Relaxed crystal structures

LiTl2YCl6 (Fm-3m), relaxed in HSE06:
{"group": "Fm-3m", "cell": {"a": 10.343}, "sites": [["Tl", "8c", 0.25, 0.25, 0.25], ["Y", "4a", 0, 0, 0], ["Li", "4b", 0.5, 0.5, 0.5], ["Cl", "24e", 0.2528, 0, 0]]}

TlCaCl3 (Pm-3m), relaxed in HSE06:
{"group": "Pm-3m", "cell": {"a": 5.378}, "sites": [["Tl", "1a", 0, 0, 0], ["Ca", "1b", 0.5, 0.5, 0.5], ["Cl", "3c", 0, 0.5, 0.5]]}

TlY2Cl7 (Cmmm), relaxed in HSE06:
{"group": "Cmmm", "cell": {"a": 8.473, "b": 13.582, "c": 5.267}, "sites": [["Tl", "2a", 0, 0, 0], ["Y", "4j", 0, 0.3028, 0.5], ["Cl", "2c", 0.5, 0, 0.5], ["Cl", "4i", 0, 0.2912, 0], ["Cl", "8q", 0.1884, 0.1395, 0.5]]}

TlY2Cl7 (Cm), relaxed in HSE06:
{"group": "Cm", "cell": {"a": 13.728, "b": 8.459, "c": 5.295, "beta": 95.62}, "sites": [["Tl", "2a", 0, 0, 0], ["Y", "2a", 0.2733, 0, 0.6091], ["Y", "2a", 0.665, 0, 0.611], ["Cl", "2a", 0.2541, 0, 0.1048], ["Cl", "2a", 0.4674, 0, 0.5966], ["Cl", "2a", 0.6679, 0, 0.1115], ["Cl", "4b", 0.1084, 0.1883, 0.5639], ["Cl", "4b", 0.3267, 0.3099, 0.6615]]}

TlY2Cl7 (R3), relaxed in HSE06:
{"group": "R3", "cell": {"a": 7.179, "c": 20.452}, "sites": [["Tl", "3a", 0, 0, 0.345], ["Y", "3a", 0, 0, 0.1333], ["Y", "3a", 0, 0, 0.8637], ["Cl", "3a", 0, 0, -0.0022], ["Cl", "9b", 0.3869, 0.0531, 0.1048], ["Cl", "9b", 0.6135, 0.9572, 0.8901]]}

TlLu2Cl7 (R3), relaxed in HSE06:
{"group": "R3", "cell": {"a": 7.078, "c": 20.317}, "sites": [["Tl", "3a", 0, 0, 0.345], ["Lu", "3a", 0, 0, 0.1336], ["Lu", "3a", 0, 0, 0.8636], ["Cl", "3a", 0, 0, -0.0028], ["Cl", "9b", 0.386, 0.0557, 0.1047], ["Cl", "9b", 0.6147, 0.9593, 0.8894]]}

TlLa2Cl7 (C2/m), relaxed in HSE06:
{"group": "C2/m", "cell": {"a": 16.574, "b": 4.433, "c": 7.63, "beta": 106.14}, "sites": [["Tl", "2c", 0, 0, 0.5], ["La", "4i", 0.1766, 0, 0.203], ["Cl", "2a", 0, 0, 0], ["Cl", "4i", 0.1684, 0.5, 0.9392], ["Cl", "4i", 0.293, 0.5, 0.3808], ["Cl", "4i", 0.0897, 0.5, 0.3214]]}

TlY2Cl7 (R-3), relaxed in HSE06:
{"group": "R-3", "cell": {"a": 7.555, "c": 19.261}, "sites": [["Tl", "3b", 0, 0, 0.5], ["Y", "6c", 0, 0, 0.1385], ["Cl", "3a", 0, 0, 0], ["Cl", "18f", 0.3845, 0.0661, 0.1027]]}

TlLuYCl7 (R3), relaxed in HSE06:
{"group": "R3", "cell": {"a": 7.13, "c": 20.391}, "sites": [["Tl", "3a", 0, 0, 0.345], ["Y", "3a", 0, 0, 0.133], ["Lu", "3a", 0, 0, 0.8633], ["Cl", "3a", 0, 0, -0.0026], ["Cl", "9b", 0.3901, 0.0538, 0.1054], ["Cl", "9b", 0.6179, 0.9582, 0.8902]]}

TlLa2Cl7 (R3), relaxed in HSE06:
{"group": "R3", "cell": {"a": 7.534, "c": 21.114}, "sites": [["Tl", "3a", 0, 0, 0.345], ["La", "3a", 0, 0, 0.1332], ["La", "3a", 0, 0, 0.864], ["Cl", "3a", 0, 0, -0.0011], ["Cl", "9b", 0.388, 0.0434, 0.1057], ["Cl", "9b", 0.6096, 0.9488, 0.8928]]}

TlY2Cl7 (P1), relaxed in HSE06:
{"group": "P1", "cell": {"a": 7.24, "b": 6.861, "c": 7.192, "alpha": 85.82, "beta": 79.39, "gamma": 117.81}, "sites": [["Tl", "1a", 0.841, 0.411, 0.331], ["Y", "1a", 0.182, 0.0833, -0.1194], ["Y", "1a", 0.5772, 0.7778, -0.1173], ["Cl", "1a", 0.809, 0.9886, 0.1345], ["Cl", "1a", -0.0559, 0.1083, 0.6429], ["Cl", "1a", -0.12, 0.6429, 0.8871], ["Cl", "1a", 0.3105, 0.3867, 0.1194], ["Cl", "1a", 0.3103, 0.8851, 0.1213], ["Cl", "1a", 0.4658, 0.4818, 0.6432], ["Cl", "1a", 0.4277, -0.0364, 0.6439]]}

TlY2Cl7 (Cm), relaxed in HSE06:
{"group": "Cm", "cell": {"a": 13.582, "b": 7.111, "c": 7.2, "beta": 119.28}, "sites": [["Tl", "2a", 0.312, 0, 0.077], ["Y", "2a", 0.0251, 0, 0.3758], ["Y", "2a", 0.8655, 0, 0.7583], ["Cl", "4b", -0.0618, 0.2319, 0.5491], ["Cl", "4b", 0.2039, 0.2348, 0.6103], ["Cl", "2a", 0.8032, 0, 0.0657], ["Cl", "4b", 0.0121, 0.2365, 0.0713]]}

TlLa2Cl7 (P1), relaxed in HSE06:
{"group": "P1", "cell": {"a": 7.665, "b": 7.226, "c": 7.4, "alpha": 85.43, "beta": 76.83, "gamma": 117.02}, "sites": [["Tl", "1a", 0.841, 0.411, 0.331], ["La", "1a", 0.1622, 0.1005, 0.8725], ["La", "1a", 0.5566, 0.7917, 0.8776], ["Cl", "1a", 0.7802, 1.0336, 0.115], ["Cl", "1a", 0.9372, 0.1167, 0.6199], ["Cl", "1a", 0.8555, 0.6635, 0.9056], ["Cl", "1a", 0.2735, 0.392, 0.1183], ["Cl", "1a", 0.2714, 0.8848, 0.1219], ["Cl", "1a", 0.4662, 0.5006, 0.6307], ["Cl", "1a", 0.4244, 0.9859, 0.6298]]}
